Relaxed structures: Fm-3m NaCl(110) on R-3c LaAlO3(11-20)

2 cells of NaCl(110) on 1 of LaAlO3(11-20), with [001] along [1-10-1]; the film is strained by −3.6% and −3.9% in the plane and +3.3% along its normal. The learned potential PET-MAD placed the film on the substrate, for up to three pairs of terminations. DFT then relaxed up to 6 Å on each side of the interface, with the rest of the substrate held and the rest of the film rigid, and the same atoms of each slab alone.

The interface (14 Al, 20 Cl, 14 La, 20 Na and 42 O atoms), relaxed in r2SCAN+rVV10:
110
Lattice="5.3394 0 0 -0.0204 7.5582 0 0 0 51.84" pbc="T T F"
O 1.657 0.021 6.807
O 1.631 3.772 6.851
O 5.159 5.679 7.654
La 2.603 1.896 7.794
O 5.227 1.883 7.821
La 2.596 5.682 7.776
Al 0.139 3.81 7.921
Al 0.149 7.535 7.899
O 3.912 3.824 9.004
O 3.961 7.517 9.082
O 1.243 7.45 9.324
O 1.189 3.871 9.392
O 2.647 1.891 10.395
Al 2.665 0.006 10.519
La 5.32 1.877 10.522
Al 2.667 3.773 10.518
La 5.282 5.689 10.546
O 2.71 5.666 10.638
O 4.091 3.672 11.761
O 1.333 0.093 11.872
O 3.996 0.099 11.866
O 1.436 3.693 11.982
O -0.015 5.669 13.046
Al 0 0 13.196
La 2.665 1.89 13.196
Al -0.01 3.779 13.196
La 2.654 5.669 13.196
O -0.005 1.89 13.347
O 3.919 3.885 14.459
O 1.39 7.452 14.459
O 1.249 3.885 14.609
O 4.06 7.452 14.609
O 2.665 1.89 15.721
Al 2.67 0 15.871
La -0.005 1.89 15.871
Al 2.659 3.779 15.871
La -0.015 5.669 15.871
O 2.654 5.669 16.022
O 1.26 0.106 17.133
O 4.07 3.673 17.133
O 3.929 0.106 17.284
O 1.4 3.673 17.284
O -0.015 5.669 18.395
Al 0 0 18.546
La 2.665 1.89 18.546
Al -0.01 3.779 18.546
La 2.654 5.669 18.546
O -0.005 1.89 18.696
O 1.432 7.463 19.763
O 1.32 3.884 19.883
O 3.99 3.878 19.895
O 4.094 7.46 20.006
O 2.709 1.889 21.098
La 5.294 1.91 21.215
Al 2.648 3.786 21.233
La 5.32 5.659 21.213
Al 2.648 7.556 21.233
O 2.661 5.673 21.362
O 1.185 0.09 22.349
O 1.264 3.683 22.442
O 3.923 3.712 22.714
O 3.855 0.079 22.796
Al 0.113 0.027 23.797
Al 0.122 3.768 23.818
O 5.221 5.674 23.789
La 2.604 1.894 24.026
O 5.233 1.897 24.001
La 2.603 5.665 23.965
O 1.443 3.851 25.045
O 1.467 7.526 24.97
Cl 3.666 5.897 26.731
Cl 3.551 2.12 26.805
Na 0.841 2.266 26.768
Na 0.955 5.972 26.766
Na 3.578 0.246 28.782
Cl 0.909 0.3 28.787
Na 3.564 4.048 28.788
Cl 0.898 4.089 28.817
Na 0.907 2.18 30.816
Cl 3.576 2.167 30.818
Cl 3.56 5.95 30.82
Na 0.89 5.97 30.823
Cl 0.909 0.287 32.849
Na 3.579 0.287 32.849
Cl 0.899 4.067 32.849
Na 3.568 4.067 32.849
Na 0.904 2.177 34.876
Cl 3.574 2.177 34.876
Na 0.894 5.956 34.876
Cl 3.563 5.956 34.876
Cl 0.909 0.287 36.904
Na 3.579 0.287 36.904
Cl 0.899 4.067 36.904
Na 3.568 4.067 36.904
Na 0.904 2.177 38.931
Cl 3.574 2.177 38.931
Na 0.894 5.956 38.931
Cl 3.563 5.956 38.931
Na 3.578 0.288 40.923
Na 3.568 4.067 40.923
Cl 0.908 0.287 40.979
Cl 0.898 4.066 40.979
Cl 3.573 2.177 42.942
Cl 3.562 5.956 42.942
Na 0.903 2.179 43.056
Na 0.893 5.958 43.056
Na 3.576 0.285 44.838
Na 3.565 4.064 44.838
Cl 0.908 0.288 45.055
Cl 0.898 4.067 45.055

The strained slab of Fm-3m NaCl(110) alone (20 Cl and 20 Na atoms), relaxed in r2SCAN+rVV10:
40
Lattice="5.3394 0 0 -0.0204 7.5582 0 0 0 32" pbc="T T F"
Cl 3.576 2.202 6.836
Cl 3.566 5.981 6.836
Na 0.905 2.202 7.051
Na 0.894 5.981 7.051
Na 3.582 0.314 8.834
Na 3.572 4.093 8.834
Cl 0.912 0.315 8.948
Cl 0.902 4.094 8.948
Cl 3.577 2.203 10.913
Cl 3.567 5.982 10.913
Na 0.908 2.205 10.964
Na 0.897 5.984 10.964
Cl 0.914 0.314 12.958
Na 3.583 0.314 12.958
Cl 0.904 4.093 12.958
Na 3.573 4.093 12.958
Na 0.909 2.204 14.986
Cl 3.578 2.204 14.986
Na 0.898 5.983 14.986
Cl 3.568 5.983 14.986
Cl 0.914 0.314 17.013
Na 3.583 0.314 17.013
Cl 0.904 4.093 17.013
Na 3.573 4.093 17.013
Na 0.909 2.204 19.041
Cl 3.578 2.204 19.041
Na 0.898 5.983 19.041
Cl 3.568 5.983 19.041
Na 3.583 0.315 21.032
Na 3.573 4.094 21.032
Cl 0.913 0.314 21.088
Cl 0.903 4.093 21.088
Cl 3.578 2.204 23.051
Cl 3.567 5.983 23.051
Na 0.908 2.206 23.165
Na 0.897 5.985 23.165
Na 3.58 0.311 24.947
Na 3.57 4.091 24.947
Cl 0.913 0.315 25.164
Cl 0.903 4.094 25.164

The interface (14 Al, 20 Cl, 14 La, 20 Na and 42 O atoms), relaxed in r2SCAN+rVV10:
110
Lattice="5.3394 0 0 -0.0204 7.5582 0 0 0 51.2" pbc="T T F"
O 3.661 0.018 6.52
O 1.663 3.761 6.516
O -0.013 5.671 7.424
La 2.653 5.672 7.443
O -0.005 1.888 7.548
La 2.662 1.891 7.485
Al 0.2 3.797 7.61
Al 5.107 7.542 7.611
O 3.891 3.825 8.62
O 1.415 7.513 8.629
O 1.177 3.83 9.119
O 4.129 7.504 9.12
O 2.667 1.89 10.104
Al 2.667 0.007 10.207
La -0.005 1.89 10.21
Al 2.662 3.771 10.206
La -0.015 5.671 10.231
O 2.654 5.668 10.298
O 1.22 0.08 11.423
O 4.11 3.7 11.421
O 3.873 0.086 11.689
O 1.455 3.691 11.689
O -0.015 5.669 12.734
Al 0 0 12.885
La 2.665 1.89 12.885
Al -0.01 3.779 12.885
La 2.654 5.669 12.885
O -0.005 1.89 13.035
O 3.919 3.885 14.147
O 1.39 7.452 14.147
O 1.249 3.885 14.297
O 4.06 7.452 14.297
O 2.665 1.89 15.409
Al 2.67 0 15.559
La -0.005 1.89 15.559
Al 2.659 3.779 15.559
La -0.015 5.669 15.559
O 2.654 5.669 15.71
O 1.26 0.106 16.821
O 4.07 3.673 16.821
O 3.929 0.106 16.972
O 1.4 3.673 16.972
O -0.015 5.669 18.084
Al 0 0 18.234
La 2.665 1.89 18.234
Al -0.01 3.779 18.234
La 2.654 5.669 18.234
O -0.005 1.89 18.384
O 3.866 3.861 19.442
O 1.443 7.477 19.442
O 1.21 3.854 19.705
O 4.1 7.482 19.706
La -0.004 1.889 20.915
O 2.666 1.889 20.855
Al 2.662 3.791 20.912
La -0.014 5.669 20.935
Al 2.647 7.546 20.912
O 2.654 5.669 21.014
O 1.194 0.039 22.037
O 4.136 3.741 22.036
O 3.905 0.029 22.486
O 1.427 3.748 22.485
Al 0.192 0.013 23.57
O -0.004 1.89 23.642
La 2.666 1.889 23.593
Al 5.138 3.766 23.567
O -0.012 5.667 23.568
La 2.656 5.669 23.589
O 3.609 3.787 24.595
O 1.702 7.551 24.595
Cl 0.685 3.798 26.403
Cl 4.616 7.526 26.375
Na 3.306 3.793 26.763
Na 2 7.538 26.764
Na -0.001 1.885 28.461
Na -0.009 5.657 28.488
Cl 2.671 1.883 28.644
Cl 2.662 5.665 28.67
Cl 5.302 3.768 30.55
Cl 0.022 7.556 30.545
Na 2.628 3.769 30.624
Na 2.696 7.557 30.625
Na 0.004 1.883 32.616
Cl 2.674 1.883 32.616
Na -0.006 5.662 32.616
Cl 2.664 5.662 32.616
Cl -0.001 3.772 34.643
Na 2.669 3.772 34.643
Cl -0.011 7.552 34.643
Na 2.659 7.552 34.643
Na 0.004 1.883 36.671
Cl 2.674 1.883 36.671
Na -0.006 5.662 36.671
Cl 2.664 5.662 36.671
Cl -0.001 3.772 38.699
Na 2.669 3.772 38.699
Cl -0.011 7.552 38.699
Na 2.659 7.552 38.699
Na 0.004 1.884 40.69
Cl 2.673 1.882 40.746
Na -0.007 5.663 40.69
Cl 2.663 5.661 40.746
Cl -0.002 3.772 42.709
Cl -0.012 7.551 42.709
Na 2.668 3.775 42.823
Na 2.657 7.554 42.823
Na 0.001 1.88 44.605
Na -0.009 5.659 44.605
Cl 2.673 1.883 44.822
Cl 2.663 5.662 44.822

The interface (14 Al, 20 Cl, 14 La, 20 Na and 42 O atoms), relaxed in r2SCAN+rVV10:
110
Lattice="5.3394 0 0 -0.0204 7.5582 0 0 0 51.84" pbc="T T F"
O 1.689 0.021 6.683
O 3.636 3.759 6.685
O -0.015 5.668 7.579
La 2.654 5.67 7.624
O -0.003 1.89 7.711
La 2.665 1.893 7.669
Al 5.11 3.799 7.773
Al 0.199 7.539 7.773
O 1.404 3.832 8.838
O 3.905 7.505 8.833
O 4.12 3.844 9.262
O 1.188 7.489 9.261
O 2.665 1.889 10.27
Al 2.655 0.007 10.387
La 5.334 1.892 10.393
Al 2.674 3.772 10.388
La 5.323 5.67 10.406
O 2.656 5.67 10.493
O 4.045 0.082 11.681
O 1.286 3.697 11.683
O 1.388 0.105 11.791
O 3.943 3.671 11.79
O -0.015 5.669 12.915
Al 0 0 13.066
La 2.665 1.89 13.066
Al -0.01 3.779 13.066
La 2.654 5.669 13.066
O -0.005 1.89 13.216
O 3.919 3.885 14.328
O 1.39 7.452 14.328
O 1.249 3.885 14.478
O 4.06 7.452 14.478
O 2.665 1.89 15.59
Al 2.67 0 15.74
La -0.005 1.89 15.74
Al 2.659 3.779 15.74
La -0.015 5.669 15.74
O 2.654 5.669 15.891
O 1.26 0.106 17.003
O 4.07 3.673 17.003
O 3.929 0.106 17.153
O 1.4 3.673 17.153
O -0.015 5.669 18.265
Al 0 0 18.415
La 2.665 1.89 18.415
Al -0.01 3.779 18.415
La 2.654 5.669 18.415
O -0.005 1.89 18.566
O 1.387 3.896 19.689
O 3.921 7.437 19.686
O 4.048 3.869 19.835
O 1.261 7.475 19.835
O 2.675 1.891 20.974
La 5.334 1.89 21.062
Al 2.63 3.785 21.118
La -0.01 5.667 21.081
Al 2.681 7.554 21.117
O 2.647 5.669 21.266
O 4.173 0.08 22.196
O 1.163 3.681 22.206
O 1.492 0.089 22.731
O 3.843 3.72 22.735
Al 5.177 0.025 23.65
Al 0.155 3.758 23.66
O 0.004 5.676 23.678
O 5.321 1.893 23.902
La 2.684 5.665 23.918
La 2.644 1.891 24.01
O 1.489 3.832 24.844
O 3.821 7.517 24.835
Na 4.835 0.685 26.828
Cl 2.178 1.245 26.936
Na 0.653 4.43 26.899
Cl 3.328 4.95 26.892
Cl 0.039 2.859 29.018
Na 2.744 2.956 28.992
Cl 0.128 6.641 28.963
Na 2.77 6.718 28.952
Na 0.122 0.983 30.988
Cl 2.788 1.015 30.99
Na 0.059 4.78 30.988
Cl 2.731 4.811 30.993
Cl 0.091 2.899 33.022
Na 2.761 2.899 33.022
Cl 0.081 6.678 33.022
Na 2.75 6.678 33.022
Na 0.096 1.009 35.05
Cl 2.766 1.009 35.05
Na 0.086 4.788 35.05
Cl 2.755 4.788 35.05
Cl 0.091 2.899 37.078
Na 2.761 2.899 37.078
Cl 0.081 6.678 37.078
Na 2.75 6.678 37.078
Na 0.096 1.009 39.105
Cl 2.766 1.009 39.105
Na 0.086 4.788 39.105
Cl 2.755 4.788 39.105
Na 2.76 2.9 41.096
Na 2.75 6.679 41.096
Cl 0.09 2.898 41.153
Cl 0.08 6.677 41.153
Cl 2.765 1.009 43.115
Cl 2.755 4.788 43.115
Na 0.095 1.012 43.229
Na 0.085 4.791 43.229
Na 2.758 2.896 45.012
Na 2.747 6.675 45.012
Cl 0.09 2.899 45.229
Cl 0.08 6.678 45.229
